Relaxed surfaces of SrLi2Br4 (Pnma)

Miller indices refer to the conventional cell with roughly a = 12.3 Å, b = 4.0 Å, c = 14.3 Å. A slab's termination, or an adsorbate's site, needn't be the most stable one. Unless it was free, the lattice is the bulk crystal's, which may come from another functional.

A (001) slab (16 Br, 8 Li and 4 Sr atoms), relaxed in r2SCAN+rVV10:
28
Lattice="4.0836 0 0 0 12.1913 0 0 0 28.4996" pbc="T T F"
Br 3.063 10.757 7.724
Br 3.063 7.042 8.111
Li 1.021 5.514 8.873
Li 3.063 0.704 9.021
Sr 1.021 9.174 9.341
Br 3.063 3.428 9.581
Br 1.021 0.31 10.361
Br 1.021 6.356 11.212
Br 3.063 9.573 11.756
Sr 1.021 3.142 11.97
Li 3.063 7.033 12.739
Li 1.021 11.333 12.678
Br 3.063 1.124 13.252
Br 3.063 4.599 13.803
Br 1.021 7.592 14.697
Br 1.021 11.068 15.247
Li 3.063 0.859 15.822
Li 1.021 5.159 15.76
Sr 3.063 9.049 16.53
Br 1.021 2.618 16.744
Br 3.063 5.835 17.288
Br 3.063 11.882 18.139
Br 1.021 8.763 18.919
Sr 3.063 3.017 19.159
Li 1.021 11.487 19.479
Li 3.063 6.677 19.626
Br 1.021 5.149 20.388
Br 1.021 1.434 20.775

A (100) slab (16 Br, 8 Li and 4 Sr atoms), relaxed in r2SCAN+rVV10:
28
Lattice="4.0836 0 0 0 14.016 0 0 0 27.0121" pbc="T T F"
Br 1.021 2.666 7.708
Li 3.063 1.381 8.341
Br 3.063 5.924 8.298
Br 1.021 13.069 8.633
Li 3.063 7.866 9.692
Br 1.021 9.382 9.959
Sr 1.021 4.526 10.064
Sr 3.063 11.797 10.45
Br 3.063 2.297 10.981
Br 3.063 6.49 11.866
Br 1.021 13.058 12.366
Li 1.021 1.626 12.702
Li 1.021 8.532 12.703
Br 3.063 10.043 13.158
Br 1.021 3.973 13.854
Li 3.063 5.484 14.309
Li 3.063 12.39 14.31
Br 3.063 0.958 14.646
Br 1.021 7.526 15.146
Br 1.021 11.719 16.031
Sr 1.021 2.219 16.563
Sr 3.063 9.49 16.948
Br 3.063 4.634 17.053
Li 1.021 6.15 17.32
Br 3.063 0.947 18.38
Br 1.021 8.092 18.714
Li 1.021 12.635 18.671
Br 3.063 11.35 19.304

A (101) slab (32 Br, 16 Li and 8 Sr atoms), relaxed in r2SCAN+rVV10 with the first 36 atoms held:
56
Lattice="4.0836 0 0 0 18.5762 0 0 0 35.9581" pbc="T T F"
Sr 3.063 6.788 12.512
Li 3.063 2.949 12.905
Br 3.063 16.364 12.995
Br 1.021 9.079 13.203
Br 3.063 12.072 13.556
Br 1.021 4.786 13.764
Li 1.021 18.202 13.855
Sr 1.021 14.363 14.248
Br 3.063 1.255 14.887
Li 3.063 9.874 14.959
Br 3.063 7.402 15.756
Br 1.021 17.071 16.193
Li 1.021 5.822 16.303
Br 3.063 13.939 16.549
Br 1.021 10.471 16.898
Br 3.063 3.96 17.151
Sr 1.021 1.622 17.251
Li 3.063 16.31 17.683
Li 1.021 12.842 18.276
Sr 3.063 8.953 18.707
Br 1.021 6.616 18.808
Br 3.063 0.104 19.06
Br 1.021 15.212 19.409
Li 3.063 4.754 19.655
Br 3.063 12.081 19.765
Br 1.021 3.173 20.202
Li 1.021 0.701 20.999
Br 1.021 9.321 21.072
Sr 3.063 14.789 21.71
Li 3.063 10.95 22.103
Br 3.063 5.789 22.194
Br 1.021 17.079 22.402
Br 3.063 1.497 22.755
Br 1.021 12.787 22.963
Li 1.021 7.627 23.054
Sr 1.021 3.788 23.446
Br 1.021 2.388 7.904
Br 1.021 17.076 9.336
Li 1.021 4.602 9.372
Sr 3.063 0.886 9.539
Br 1.021 7.054 10.228
Li 3.063 15.428 10.503
Br 3.063 3.999 10.66
Br 1.021 13.745 11.014
Br 1.021 1.202 11.888
Li 1.021 11.443 12.048
Li 3.063 17.708 23.91
Br 3.063 9.374 24.07
Br 3.063 15.407 24.944
Br 1.021 6.577 25.298
Li 1.021 13.723 25.455
Br 3.063 3.521 25.73
Sr 1.021 9.69 26.419
Li 3.063 5.973 26.586
Br 3.063 12.075 26.622
Br 3.063 8.188 28.055

A (111) slab (48 Br, 24 Li and 12 Sr atoms), relaxed in r2SCAN+rVV10 with the first 36 atoms held:
84
Lattice="12.857 0 0 1.297 14.541 0 0 0 26.659" pbc="T T F"
Br 9.469 1.604 11.11
Br 9.756 9.442 11.142
Li 2.315 2.736 11.171
Br 2.544 11.479 11.432
Br 1.347 5.124 11.494
Br 5.982 0.458 11.816
Br 6.992 7.161 11.785
Li 1.576 13.867 11.755
Br 13.059 8.612 12.06
Br 12.772 1.844 12.325
Li 9.565 13.788 12.276
Br 10.503 5.524 12.553
Li 7.356 9.615 12.589
Sr 4.423 5.588 12.692
Sr 5.248 12.843 12.749
Br 12.026 12.716 12.835
Br 7.127 3.742 13.121
Li 2.488 9.415 13.077
Br 8.324 11.83 13.538
Li 12.963 6.157 13.582
Br 3.425 2.856 13.824
Sr 10.203 2.729 13.91
Sr 11.028 9.984 13.967
Li 8.095 5.957 14.07
Br 4.949 10.049 14.106
Br 2.679 13.728 14.334
Li 5.886 1.784 14.383
Br 2.392 6.96 14.599
Br 8.172 0.573 14.843
Li 1.018 1.705 14.904
Br 8.459 8.411 14.874
Br 12.907 4.093 15.227
Br 1.247 10.448 15.165
Br 5.695 6.13 15.517
Li 13.136 12.836 15.488
Br 5.982 13.968 15.549
Br 4.128 12.994 7.47
Br 7.982 8.412 7.943
Br 7.22 1.431 8.057
Br 1.329 9.728 8.264
Li 1.245 0.212 8.487
Br 0.975 2.678 8.537
Br 11.896 6.641 8.786
Li 9.338 0.276 8.938
Li 3.334 11.076 9.015
Sr 6.555 13.972 9.024
Sr 6.072 6.415 9.055
Br 8.617 4.773 9.215
Br 13.142 13.835 9.196
Li 8.277 10.378 9.385
Br 9.533 12.598 9.407
Li 9.63 7.189 9.623
Li 1.183 7.511 9.818
Br 4.778 3.88 10.11
Sr 11.646 3.947 10.129
Sr 12.391 11.069 10.194
Br 6.086 11.148 10.299
Li 7.23 2.814 10.426
Br 3.716 7.748 10.438
Br 2.699 0.223 10.681
Br 11.455 0.808 15.978
Br 11.735 7.824 16.221
Li 8.221 12.758 16.233
Br 9.365 4.424 16.36
Sr 3.06 4.503 16.465
Sr 3.805 11.625 16.53
Br 10.673 11.692 16.549
Li 1.411 8.061 16.841
Li 5.821 8.384 17.036
Br 5.918 2.974 17.252
Li 7.174 5.194 17.274
Br 6.834 10.8 17.444
Br 2.309 1.737 17.463
Sr 8.896 1.6 17.635
Li 12.117 4.496 17.644
Sr 9.379 9.157 17.604
Li 4.816 0.755 17.721
Br 3.555 8.931 17.873
Br 1.619 12.894 18.122
Li 12.909 0.819 18.172
Br 1.265 5.844 18.395
Br 8.231 14.142 18.602
Br 7.469 7.16 18.716
Br 11.323 2.578 19.189
